Relaxed structures from a DFT study of an O vacancy holding one H in amorphous In-Ga-Sn-Zn oxide (In:Ga:Sn:Zn = 2:1:1:2)

They can include metastable forms and reference structures, such as a clean host or a free molecule. Learned potentials proposed many of the starting structures, and made any amorphous part.

A periodic cell (Ga10HIn20O84Sn10Zn20, charge +1), relaxed in r2SCAN:
145
Lattice="12.1908 0 0 0 12.1908 0 0 0 12.1908" pbc="T T T"
O 6.948 10.324 0.019
O 11.685 0.529 0.429
Sn 3.924 1.613 0.369
O 8.436 7.553 0.378
Zn 3.272 7.265 0.629
O 8.257 2.035 0.651
O 5.448 0.459 0.794
O 2.024 1.543 0.884
O 5.241 7.349 0.899
O 3.255 5.333 1.027
Zn 5.395 5.291 1.088
O 9.684 11.101 1.088
O 11.15 6.11 1.167
In 0.076 2.454 1.251
In 12.028 8.185 1.446
In 8.507 9.438 1.542
Zn 5.693 10.909 1.594
O 2.017 8.253 1.665
O 8.183 4.411 1.764
Sn 2.362 10.247 1.939
O 0.329 10.256 1.92
In 8.833 6.445 2.058
O 4.387 9.738 2.384
In 11.163 11.819 2.385
H 2.844 11.938 2.413
O 10.703 3.395 2.489
O 10.191 8.525 2.485
O 3.788 2.558 2.611
Sn 8.64 2.595 2.623
O 1.22 4.173 2.562
O 7.268 10.627 2.736
In 5.354 7.78 2.902
O 0.308 1.305 3.049
Sn 3.16 4.753 3.016
O 5.261 5.003 2.993
Sn 11.706 5.19 2.976
Zn 2.19 1.256 3.072
O 7.475 7.779 3.095
O 6.869 1.624 3.214
O 9.681 0.992 3.292
O 0.239 7.041 3.446
O 3.448 6.824 3.572
O 9.977 6.071 3.751
Zn 1.887 7.943 3.812
Ga 7.193 12.043 3.808
O 2.25 9.919 4.026
Sn 4.884 1.69 4.082
O 5.314 11.946 4.147
Zn 6.587 4.477 4.338
In 11.171 2.177 4.412
Zn 4.345 10.185 4.399
In 10.673 8.079 4.508
O 11.504 11.351 4.479
O 8.475 3.394 4.567
O 3.013 1.21 4.908
O 11.591 4.283 4.921
O 5.309 8.304 4.936
O 2.791 4.779 5.011
Zn 7.292 7.902 5.132
Ga 0.816 10.466 5.085
O 5.603 3.038 5.303
O 7.556 5.85 5.302
In 9.589 5.076 5.543
O 0.166 8.82 5.518
O 7.936 12.143 5.456
O 9.353 9.421 5.575
In 4.013 6.682 5.673
In 9.854 11.486 5.712
O 10.043 1.593 6.113
O 0.408 2.03 6.086
In 1.203 4.069 6.129
In 7.827 1.971 6.16
O 4.065 10.596 6.244
O 2.578 8.065 6.4
O 10.559 7.003 6.479
O 1.302 11.325 6.646
Sn 2.092 1.045 6.749
Zn 4.566 3.524 6.935
O 4.989 5.404 6.876
O 6.045 1.017 7.108
O 7.394 7.845 7.144
In 0.633 7.578 7.162
Ga 4.975 11.821 7.244
O 2.679 2.964 7.264
In 7.025 5.652 7.329
Ga 11.289 1.552 7.536
O 0.468 5.462 7.488
In 9.364 8.549 7.517
O 7.204 3.381 7.606
O 9.257 4.923 7.607
Sn 3.452 9.388 7.705
O 10.625 11.83 7.798
O 3.498 0.48 8.072
Zn 10.748 5.819 8.321
O 4.647 7.892 8.275
O 8.372 1.305 8.397
O 11.68 8.959 8.426
O 0.727 1.073 8.524
Zn 6.414 8.915 8.485
O 8.37 10.166 8.608
O 5.049 10.493 8.636
In 0.348 11.067 8.591
Ga 6.495 1.779 8.806
O 10.885 2.829 8.809
O 4.922 2.967 8.934
Ga 9.021 11.87 8.855
O 1.95 7.167 9.023
In 8.888 3.422 9.06
O 2.19 10.014 9.154
Zn 3.083 2.276 9.252
Zn 1.282 5.387 9.319
O 9.535 7.385 9.347
O 6.827 5.594 9.35
Ga 3.691 7.099 9.617
Zn 4.365 11.867 9.922
Zn 0.192 2.669 10.017
O 1.898 3.706 10.036
O 6.146 0.447 10.089
O 11.704 6.104 10.068
Sn 11.245 8.128 10.229
Sn 5.638 4.275 10.291
O 6.875 8.36 10.296
O 7.26 2.919 10.416
O 4.054 5.524 10.408
Zn 8.265 9.728 10.633
O 0.067 11.166 10.628
In 8.025 6.604 10.739
O 9.119 11.952 10.71
O 3.157 0.894 10.788
Ga 2.046 9.372 10.939
O 9.224 4.695 10.982
O 3.611 8.296 11.099
O 10.129 9.458 11.203
O 0.569 8.366 11.525
Zn 2.814 4.401 11.584
Zn 1.318 0.086 11.741
O 11.96 3.434 11.716
Zn 11.048 5.095 11.681
Ga 10.659 11.331 11.672
In 7.338 0.395 11.803
Zn 5.709 8.674 11.766
O 4.543 3.331 11.852
O 6.652 5.067 11.9
Ga 8.028 3.753 12.111
O 2.531 10.698 12.143

A periodic cell (Ga10HIn20O84Sn10Zn20, charge +1), relaxed in HSE06:
145
Lattice="12.1908 0 0 0 12.1908 0 0 0 12.1908" pbc="T T T"
O 6.985 10.286 0.019
O 11.678 0.507 0.444
Sn 3.934 1.611 0.431
O 8.415 7.536 0.393
Zn 3.261 7.296 0.612
O 5.474 0.417 0.688
O 8.25 2.049 0.661
O 1.986 1.606 0.784
O 5.227 7.34 0.933
O 3.199 5.372 1.026
Zn 5.335 5.263 1.102
O 9.716 11.076 1.091
In 0.046 2.424 1.226
O 11.161 6.111 1.172
In 12.024 8.169 1.458
In 8.533 9.439 1.521
Zn 5.724 10.924 1.576
O 2.006 8.259 1.674
O 8.181 4.404 1.79
O 0.317 10.229 1.949
Sn 2.344 10.24 1.929
In 8.798 6.446 2.082
H 2.801 11.929 2.323
O 4.383 9.779 2.369
In 11.175 11.812 2.386
O 3.873 2.251 2.489
O 10.717 3.402 2.477
O 10.175 8.499 2.495
Sn 8.631 2.585 2.636
O 1.232 4.21 2.621
O 7.285 10.597 2.729
In 5.337 7.889 2.898
O 0.315 1.317 3.036
O 5.118 4.897 3.001
Sn 3.061 4.978 3.044
Sn 11.681 5.186 2.973
Zn 2.19 1.259 3.066
O 7.43 7.734 3.121
O 6.893 1.572 3.221
O 9.714 1.012 3.269
O 0.233 7.021 3.428
O 3.438 6.935 3.592
O 9.963 6.069 3.755
Ga 7.22 11.996 3.824
Zn 1.821 8.005 3.888
O 2.26 9.975 4.025
Sn 4.906 1.624 4.065
O 5.355 11.903 4.194
In 11.182 2.182 4.399
Zn 6.477 4.472 4.384
Zn 4.31 10.215 4.43
In 10.681 8.072 4.514
O 11.514 11.357 4.476
O 8.479 3.359 4.576
O 3.026 1.2 4.903
O 11.565 4.281 4.916
O 5.292 8.324 4.948
O 2.715 4.93 5.033
Zn 7.241 7.833 5.138
Ga 0.822 10.487 5.091
O 5.554 2.991 5.284
O 7.531 5.801 5.306
O 0.242 8.783 5.448
O 7.991 12.136 5.446
In 9.562 5.051 5.524
O 9.443 9.445 5.61
In 4.007 6.734 5.709
In 9.898 11.494 5.736
O 10.074 1.58 6.102
O 0.419 2.059 6.075
In 1.181 4.094 6.126
In 7.861 1.944 6.161
O 4.052 10.6 6.291
O 2.584 8.095 6.441
O 10.554 7.019 6.472
O 1.279 11.363 6.643
Sn 2.094 1.075 6.735
O 5.024 5.4 6.8
Zn 4.557 3.528 6.933
O 6.079 0.983 7.107
O 7.399 7.827 7.137
O 2.67 2.992 7.233
In 0.643 7.595 7.17
In 7.033 5.631 7.344
Ga 4.958 11.834 7.278
Ga 11.299 1.566 7.534
O 0.456 5.489 7.475
In 9.354 8.55 7.511
O 7.217 3.361 7.588
O 9.248 4.922 7.592
Sn 3.459 9.399 7.745
O 10.633 11.839 7.812
O 3.489 0.52 8.061
Zn 10.739 5.844 8.291
O 4.641 7.892 8.284
O 8.405 1.317 8.388
O 11.702 8.959 8.421
O 0.73 1.093 8.508
Zn 6.413 8.897 8.491
O 8.378 10.169 8.607
In 0.357 11.095 8.592
O 5.037 10.499 8.664
Ga 6.517 1.793 8.777
O 10.879 2.847 8.794
O 4.939 2.973 8.938
Ga 9.023 11.875 8.861
O 1.962 7.152 9.019
In 8.889 3.428 9.056
O 2.168 10 9.149
Zn 3.101 2.26 9.271
Zn 1.266 5.387 9.307
O 9.539 7.397 9.338
O 6.838 5.564 9.362
Ga 3.69 7.086 9.627
O 6.233 0.435 10.039
Zn 0.181 2.691 10.013
O 1.892 3.705 10.025
Zn 4.449 11.876 9.984
O 11.69 6.119 10.06
Sn 11.249 8.134 10.212
Sn 5.644 4.259 10.315
O 6.892 8.329 10.291
O 7.275 2.927 10.415
O 4.068 5.509 10.404
Zn 8.27 9.725 10.62
O 0.062 11.198 10.614
In 8.041 6.591 10.736
O 9.129 11.957 10.715
O 3.234 0.887 10.814
Ga 2.036 9.359 10.932
O 9.212 4.709 10.994
O 3.598 8.288 11.09
O 10.136 9.453 11.185
O 0.55 8.373 11.52
Zn 2.82 4.377 11.586
Zn 1.337 0.091 11.742
O 11.927 3.43 11.716
Zn 11.047 5.106 11.68
Ga 10.666 11.325 11.669
In 7.36 0.426 11.778
Zn 5.783 8.626 11.804
O 4.537 3.326 11.872
O 6.633 5.054 11.928
Ga 8.025 3.766 12.129
O 2.5 10.676 12.14

A periodic cell (Ga10In20O85Sn10Zn20), relaxed in r2SCAN:
145
Lattice="12.1908 0 0 0 12.1908 0 0 0 12.1908" pbc="T T T"
O 6.945 10.18 0.007
O 11.915 0.524 0.373
O 8.461 7.53 0.367
Sn 3.788 1.447 0.52
O 2.123 2.532 0.56
O 5.544 0.479 0.665
O 8.354 2.112 0.693
Zn 3.35 7.163 0.666
O 5.321 7.282 0.963
O 3.372 5.264 1.083
O 9.777 11.203 1.077
In 0.165 2.518 1.22
Zn 5.457 5.247 1.181
O 11.166 6.153 1.21
In 12.047 8.218 1.439
In 8.579 9.518 1.385
Zn 5.771 10.957 1.504
O 2.064 8.227 1.599
Sn 2.442 10.263 1.738
O 2.921 0.06 1.837
O 8.245 4.468 1.82
O 0.407 10.258 1.908
In 8.831 6.516 2.104
O 4.431 9.773 2.298
In 11.293 11.876 2.33
O 10.173 8.574 2.442
O 10.764 3.445 2.548
Sn 8.702 2.627 2.657
O 1.23 4.283 2.657
O 7.332 10.622 2.674
O 3.765 2.573 2.776
In 5.366 7.831 2.922
O 0.398 1.37 3.013
Sn 11.721 5.258 3.027
Sn 3.196 4.709 3.061
O 5.295 4.975 3.081
O 6.917 1.635 3.243
O 7.461 7.741 3.191
O 9.777 1.033 3.277
Zn 2.242 1.23 3.271
O 0.237 7.141 3.457
O 3.462 6.816 3.573
Zn 1.945 7.988 3.671
O 9.991 6.136 3.797
Ga 7.231 12.024 3.759
O 2.299 9.999 3.905
O 5.358 11.925 4.116
Sn 4.941 1.672 4.154
In 11.247 2.23 4.398
Zn 6.618 4.473 4.388
Zn 4.319 10.238 4.36
O 11.562 11.405 4.418
In 10.653 8.157 4.475
O 8.508 3.416 4.592
O 3.1 1.122 5.03
O 11.612 4.355 4.995
O 5.267 8.312 4.964
Ga 0.876 10.506 4.999
O 2.813 4.784 5.074
Zn 7.243 7.847 5.168
O 5.639 3.037 5.361
O 7.58 5.824 5.38
O 7.99 12.151 5.398
O 0.134 8.922 5.495
In 9.613 5.104 5.583
O 9.383 9.466 5.595
In 3.983 6.66 5.669
In 9.912 11.525 5.652
O 10.09 1.614 6.085
In 7.861 1.957 6.125
O 0.452 2.073 6.072
In 1.217 4.115 6.218
O 4.027 10.529 6.246
O 10.57 7.025 6.489
O 2.5 7.971 6.469
O 1.304 11.335 6.59
Sn 2.094 1.044 6.813
O 4.993 5.401 6.877
O 6.002 0.934 6.982
Zn 4.53 3.539 6.952
In 0.494 7.602 7.07
O 7.384 7.834 7.158
O 2.674 2.965 7.327
Ga 4.924 11.755 7.264
In 7.008 5.623 7.386
Ga 11.308 1.545 7.525
In 9.34 8.576 7.516
O 7.194 3.335 7.611
O 9.261 4.911 7.649
O 0.536 5.545 7.595
Sn 3.424 9.302 7.707
O 10.598 11.819 7.753
O 3.499 0.455 8.134
O 8.333 1.274 8.319
O 4.63 7.799 8.253
Zn 10.724 5.819 8.402
O 11.626 8.937 8.426
O 0.726 1.02 8.469
Zn 6.363 8.881 8.471
In 0.319 11.017 8.496
O 8.341 10.176 8.62
O 5.002 10.416 8.641
Ga 6.424 1.727 8.652
O 10.855 2.789 8.807
Ga 9.014 11.873 8.838
O 4.904 2.911 8.934
In 8.855 3.378 9.075
O 2.146 9.975 9.096
O 9.479 7.39 9.335
Zn 3.035 2.291 9.352
O 6.801 5.452 9.399
O 2.032 7.301 9.388
Zn 1.301 5.508 9.472
Ga 3.85 6.976 9.689
O 6.09 0.396 9.931
Zn 4.288 11.825 9.949
O 1.804 3.73 10.048
Zn 0.095 2.796 10.086
O 11.662 6.158 10.11
Sn 11.121 8.188 10.261
O 6.813 8.278 10.26
Sn 5.624 4.121 10.396
O 4.039 5.363 10.444
O 7.313 2.794 10.499
O 12.054 11.183 10.478
Zn 8.116 9.762 10.595
In 7.969 6.579 10.742
O 9.062 12.091 10.692
Ga 2.073 9.002 10.758
O 3.029 0.776 10.875
O 9.197 4.743 10.953
O 3.775 8.197 11.148
O 9.982 9.519 11.21
O 0.448 8.386 11.532
Zn 1.303 12.06 11.508
In 7.271 0.766 11.615
Ga 10.601 11.428 11.62
O 11.611 3.396 11.747
Zn 11.005 5.174 11.728
Zn 2.804 4.111 11.765
Zn 5.715 8.629 11.812
O 4.631 3.09 11.857
O 6.654 5.008 11.947
O 2.449 10.461 11.905
Ga 8.111 3.821 12.179

A periodic cell (Ga10In20O85Sn10Zn20), relaxed in HSE06:
145
Lattice="12.1908 0 0 0 12.1908 0 0 0 12.1908" pbc="T T T"
Ga 8.118 3.839 0.001
O 6.95 10.122 0.033
O 11.907 0.528 0.378
O 8.47 7.514 0.374
Sn 3.782 1.413 0.471
O 5.543 0.471 0.625
O 2.139 2.511 0.586
O 8.332 2.13 0.702
Zn 3.346 7.153 0.693
O 5.315 7.269 0.997
O 3.37 5.25 1.097
O 9.805 11.169 1.079
In 0.171 2.512 1.226
Zn 5.452 5.247 1.198
O 11.178 6.165 1.22
In 12.037 8.225 1.441
In 8.578 9.519 1.401
Zn 5.783 10.956 1.49
O 2.054 8.236 1.596
Sn 2.438 10.262 1.733
O 2.935 0.054 1.816
O 8.262 4.475 1.831
O 0.411 10.26 1.909
In 8.822 6.525 2.121
O 4.425 9.781 2.297
In 11.298 11.88 2.324
O 10.164 8.571 2.45
O 10.775 3.457 2.552
Sn 8.7 2.635 2.662
O 1.234 4.303 2.675
O 7.34 10.648 2.668
O 3.761 2.593 2.822
In 5.351 7.846 2.935
O 0.399 1.372 3.014
Sn 11.719 5.263 3.022
Sn 3.194 4.71 3.073
O 5.28 4.971 3.099
Zn 2.254 1.247 3.242
O 7.441 7.729 3.2
O 9.794 1.061 3.253
O 6.914 1.648 3.251
O 0.223 7.14 3.443
O 3.449 6.817 3.575
Zn 1.929 7.99 3.654
O 9.991 6.143 3.802
Ga 7.226 12.039 3.76
O 2.291 10.01 3.892
O 5.36 11.942 4.13
Sn 4.933 1.677 4.168
In 11.251 2.241 4.39
Zn 6.597 4.463 4.412
Zn 4.292 10.268 4.354
O 11.55 11.391 4.404
In 10.655 8.157 4.473
O 8.517 3.403 4.596
O 3.095 1.105 5.025
O 11.605 4.363 4.992
O 5.25 8.29 4.968
Ga 0.869 10.509 4.988
O 2.798 4.804 5.08
Zn 7.208 7.805 5.176
O 5.624 3.026 5.374
O 7.585 5.801 5.397
O 8.025 12.162 5.375
O 0.163 8.899 5.455
In 9.611 5.098 5.576
O 9.431 9.473 5.619
In 3.96 6.663 5.665
In 9.93 11.523 5.662
O 10.112 1.603 6.079
In 7.891 1.944 6.125
O 0.454 2.096 6.064
In 1.207 4.127 6.212
O 4.019 10.504 6.253
O 10.567 7.035 6.497
O 2.501 7.955 6.519
O 1.284 11.345 6.573
Sn 2.083 1.05 6.793
Zn 4.511 3.567 6.946
O 5.007 5.42 6.85
O 6.025 0.901 6.965
In 0.48 7.612 7.049
O 7.384 7.822 7.162
Ga 4.913 11.751 7.242
O 2.661 2.969 7.312
In 7.009 5.61 7.394
Ga 11.312 1.541 7.526
In 9.322 8.577 7.515
O 7.213 3.318 7.596
O 9.275 4.894 7.639
O 0.55 5.568 7.582
Sn 3.429 9.296 7.724
O 10.595 11.817 7.757
O 3.499 0.467 8.098
O 8.337 1.267 8.318
O 4.623 7.808 8.292
O 0.731 1.009 8.434
Zn 10.712 5.85 8.388
O 11.652 8.934 8.424
Zn 6.361 8.868 8.484
In 0.328 11.022 8.49
Ga 6.422 1.726 8.615
O 8.344 10.173 8.627
O 5 10.423 8.625
O 10.844 2.763 8.823
Ga 9.014 11.868 8.846
O 4.918 2.924 8.919
In 8.853 3.374 9.065
O 2.146 9.965 9.095
Zn 3.034 2.317 9.324
O 9.487 7.404 9.329
O 6.836 5.423 9.403
Zn 1.288 5.525 9.468
O 2.048 7.303 9.459
Ga 3.86 6.979 9.729
O 6.085 0.425 9.919
Zn 4.291 11.844 9.915
O 1.8 3.74 10.05
Zn 0.078 2.831 10.101
O 11.65 6.176 10.105
Sn 11.129 8.199 10.245
O 6.823 8.25 10.265
Sn 5.637 4.111 10.395
O 4.068 5.354 10.442
O 7.328 2.805 10.494
O 12.03 11.213 10.456
Zn 8.115 9.748 10.605
In 7.99 6.572 10.742
O 9.038 12.087 10.702
Ga 2.073 8.979 10.763
O 3.014 0.764 10.855
O 9.201 4.748 10.965
O 3.785 8.195 11.181
O 9.987 9.519 11.184
O 0.427 8.401 11.534
Zn 1.285 12.036 11.51
In 7.262 0.822 11.587
Ga 10.587 11.423 11.614
Zn 11.007 5.192 11.738
O 4.621 3.054 11.819
O 11.639 3.422 11.776
Zn 2.815 4.091 11.775
Zn 5.732 8.588 11.829
O 2.429 10.445 11.909
O 6.643 4.987 11.955

A periodic cell (Ga10HIn20O84Sn10Zn20, net moment 1 μB), relaxed in r2SCAN:
145
Lattice="12.1908 0 0 0 12.1908 0 0 0 12.1908" pbc="T T T"
O 7.088 10.14 0.11
Sn 3.971 1.518 0.323
O 8.245 7.532 0.343
O 11.934 0.597 0.401
O 5.652 0.447 0.551
O 8.489 2.204 0.56
O 2.247 2.437 0.682
Zn 3.324 7.188 0.655
O 3.355 5.271 1.072
O 9.803 11.207 1.136
Zn 5.413 5.311 1.196
O 11.056 6.249 1.182
O 5.258 7.334 1.158
In 0.216 2.577 1.255
Zn 5.759 10.931 1.398
In 12.037 8.236 1.47
In 8.548 9.602 1.635
O 2.061 8.255 1.652
O 8.194 4.535 1.763
O 0.331 10.283 1.913
Sn 2.351 10.259 1.896
In 8.801 6.572 2.085
H 2.607 12.112 2.208
O 10.762 3.525 2.392
O 4.371 10.01 2.395
In 11.305 11.938 2.397
O 1.155 4.414 2.467
O 10.172 8.592 2.489
Sn 8.839 2.729 2.557
O 7.16 10.696 2.776
O 7.083 1.733 2.91
O 0.334 1.46 3.041
O 5.224 4.476 2.986
Sn 11.666 5.304 2.984
Sn 3.027 4.847 3.102
O 7.499 7.93 3.123
In 5.344 8.185 3.062
O 9.807 1.062 3.232
Zn 2.164 1.237 3.372
Sn 5.181 2.299 3.399
O 3.243 2.809 3.545
O 3.611 6.828 3.535
O 0.249 7.159 3.454
Ga 7.018 -0.001 3.725
O 9.978 6.164 3.777
Zn 1.996 7.903 3.785
O 5.155 0.305 3.893
O 2.232 9.886 3.972
Zn 3.893 11.079 4.363
In 11.129 2.233 4.471
In 10.672 8.149 4.521
O 11.578 11.437 4.549
O 8.867 3.316 4.577
Zn 6.283 4.795 4.637
O 11.649 4.32 4.901
O 2.388 0.193 4.954
O 2.548 5.165 5.094
O 5.457 8.076 5.099
Ga 0.899 10.515 5.126
O 5.902 2.915 5.162
Zn 7.401 7.927 5.191
O 7.885 0.018 5.311
O 7.699 5.858 5.31
In 9.687 5.082 5.563
O 0.049 8.94 5.608
O 9.254 9.413 5.58
In 9.8 11.491 5.631
In 4 6.739 5.805
In 7.826 2.015 6.039
O 0.392 2.02 6.125
O 4.351 10.519 6.144
O 10.036 1.475 6.153
In 1.229 4.022 6.171
O 2.482 8.103 6.29
O 5.194 5.199 6.443
O 10.563 7.003 6.503
Sn 2.049 0.865 6.795
Zn 4.74 3.278 6.79
O 1.565 10.874 6.865
O 6.026 1.028 7.048
O 2.81 2.784 7.014
In 0.582 7.517 7.114
O 7.425 7.785 7.245
In 7.112 5.611 7.33
Ga 5.065 11.764 7.273
Ga 11.299 1.428 7.544
O 0.404 5.368 7.532
O 7.234 3.35 7.581
O 9.303 4.861 7.644
In 9.368 8.578 7.558
Sn 3.303 9.493 7.569
O 10.618 11.716 7.773
O 3.54 0.408 8.089
O 4.464 7.834 8.117
O 0.749 0.849 8.408
O 8.363 1.267 8.401
Zn 10.746 5.818 8.381
Zn 6.243 8.761 8.485
O 11.617 8.883 8.454
O 4.985 10.402 8.619
In 0.306 10.884 8.596
Ga 6.484 1.763 8.719
O 8.374 10.163 8.654
O 10.878 2.635 8.878
O 4.927 2.954 8.85
O 1.873 7.117 8.937
Ga 9.054 11.848 8.858
In 8.905 3.332 9.055
Zn 3.116 2.235 9.193
O 2.202 9.943 9.244
Zn 1.288 5.339 9.348
O 6.747 5.55 9.318
O 9.537 7.356 9.349
Ga 3.608 7.062 9.574
Zn 4.335 11.769 9.918
O 6.117 0.408 9.962
O 1.876 3.587 9.951
Zn 0.11 2.795 10.098
O 11.706 6.115 10.116
Sn 5.562 4.255 10.281
O 3.928 5.428 10.303
Sn 11.205 8.124 10.284
O 6.823 8.292 10.274
O 7.263 2.866 10.432
In 8.024 6.571 10.641
Zn 8.187 9.735 10.627
O 12.151 11.151 10.595
O 9.144 12.03 10.718
O 3.09 0.777 10.814
O 9.208 4.734 10.919
Ga 2.079 9.25 10.972
O 3.513 8.101 11.119
O 10.06 9.453 11.242
Zn 1.323 0.015 11.558
In 7.415 0.796 11.571
O 0.52 8.387 11.566
O 4.613 3.203 11.721
Zn 2.744 4.113 11.742
Zn 10.99 5.197 11.74
Ga 10.65 11.345 11.686
O 11.942 3.586 11.759
O 6.58 5.085 11.89
Ga 8.036 3.893 12.128
Zn 6.256 8.329 12.108
O 2.514 10.658 12.107

A periodic cell (Ga10HIn20O84Sn10Zn20, net moment 1 μB), relaxed in HSE06:
145
Lattice="12.1908 0 0 0 12.1908 0 0 0 12.1908" pbc="T T T"
O 7.11 10.066 0.166
Sn 3.979 1.517 0.33
O 8.268 7.455 0.314
O 11.937 0.601 0.421
O 5.658 0.434 0.507
O 8.467 2.225 0.566
O 2.246 2.414 0.687
Zn 3.319 7.179 0.665
O 3.343 5.255 1.079
Zn 5.398 5.291 1.195
O 11.069 6.255 1.188
O 5.254 7.305 1.17
O 9.84 11.181 1.151
In 0.219 2.575 1.265
Zn 5.776 10.934 1.394
In 12.029 8.244 1.474
O 2.052 8.258 1.653
In 8.554 9.632 1.693
O 8.217 4.548 1.769
O 0.339 10.276 1.933
Sn 2.354 10.252 1.899
In 8.81 6.586 2.086
H 2.623 12.092 2.2
O 10.765 3.533 2.392
O 4.374 9.997 2.38
In 11.322 11.943 2.4
O 1.15 4.419 2.487
O 10.162 8.582 2.498
Sn 8.843 2.741 2.556
O 7.169 10.735 2.785
O 7.077 1.767 2.917
O 0.33 1.466 3.05
O 5.218 4.465 2.994
Sn 11.659 5.308 2.979
In 5.325 8.179 3.048
Sn 3.02 4.838 3.099
O 7.485 7.939 3.107
O 9.82 1.087 3.21
Zn 2.157 1.247 3.387
Sn 5.179 2.307 3.412
O 0.234 7.154 3.438
O 3.253 2.81 3.515
O 3.584 6.814 3.531
Ga 7.021 0.032 3.727
O 9.976 6.168 3.778
Zn 1.977 7.91 3.765
O 5.159 0.319 3.882
O 2.237 9.896 3.974
Zn 3.888 11.095 4.381
In 11.125 2.244 4.467
In 10.677 8.144 4.531
O 11.578 11.419 4.549
O 8.867 3.317 4.576
Zn 6.271 4.783 4.647
O 11.636 4.324 4.895
O 2.408 0.22 4.971
O 2.559 5.138 5.091
O 5.433 8.053 5.071
Ga 0.897 10.497 5.133
O 5.884 2.91 5.175
Zn 7.365 7.891 5.182
O 7.919 0.045 5.289
O 7.695 5.845 5.315
In 9.681 5.085 5.556
O 0.085 8.897 5.583
O 9.3 9.437 5.596
In 9.815 11.502 5.643
In 3.979 6.732 5.78
In 7.833 2.018 6.032
O 10.048 1.476 6.146
O 0.39 2.038 6.121
In 1.215 4.03 6.163
O 4.34 10.517 6.164
O 2.501 8.098 6.324
O 5.191 5.222 6.444
O 10.546 7.015 6.501
Sn 2.039 0.877 6.796
Zn 4.713 3.306 6.793
O 1.552 10.881 6.862
O 6.055 0.995 7.045
O 2.788 2.796 7.017
In 0.596 7.53 7.127
O 7.415 7.783 7.235
In 7.11 5.609 7.329
Ga 5.049 11.768 7.285
Ga 11.296 1.435 7.543
O 0.404 5.389 7.507
In 9.346 8.584 7.549
O 7.249 3.341 7.566
O 9.301 4.859 7.632
Sn 3.31 9.49 7.588
O 10.613 11.726 7.781
O 3.532 0.43 8.081
O 4.463 7.853 8.15
O 0.742 0.846 8.386
O 8.379 1.271 8.414
Zn 10.739 5.845 8.352
Zn 6.238 8.755 8.508
O 11.635 8.888 8.453
O 4.97 10.413 8.629
In 0.306 10.893 8.596
Ga 6.495 1.768 8.693
O 8.382 10.162 8.666
O 4.939 2.961 8.837
O 10.877 2.643 8.873
O 1.876 7.106 8.934
Ga 9.052 11.847 8.873
In 8.906 3.335 9.042
Zn 3.121 2.25 9.194
O 2.188 9.929 9.238
Zn 1.269 5.341 9.334
O 6.772 5.521 9.313
O 9.546 7.37 9.328
Ga 3.602 7.054 9.581
O 6.129 0.424 9.942
O 1.861 3.593 9.949
Zn 4.351 11.792 9.926
Zn 0.09 2.806 10.114
O 11.692 6.131 10.109
Sn 5.57 4.246 10.277
O 3.95 5.419 10.285
Sn 11.206 8.134 10.268
O 6.841 8.27 10.282
O 7.271 2.87 10.414
In 8.05 6.556 10.605
Zn 8.188 9.723 10.649
O 12.132 11.189 10.582
O 9.118 12.025 10.738
O 3.097 0.772 10.835
O 9.213 4.728 10.911
Ga 2.068 9.241 10.972
O 3.477 8.077 11.124
O 10.07 9.453 11.222
In 7.406 0.859 11.539
Zn 1.321 0.002 11.579
O 0.495 8.404 11.564
O 4.6 3.183 11.689
Zn 2.742 4.089 11.745
Zn 10.998 5.205 11.739
Ga 10.64 11.339 11.686
O 11.942 3.587 11.78
O 6.566 5.053 11.891
Ga 8.047 3.919 12.138
Zn 6.329 8.257 12.144
O 2.494 10.639 12.114
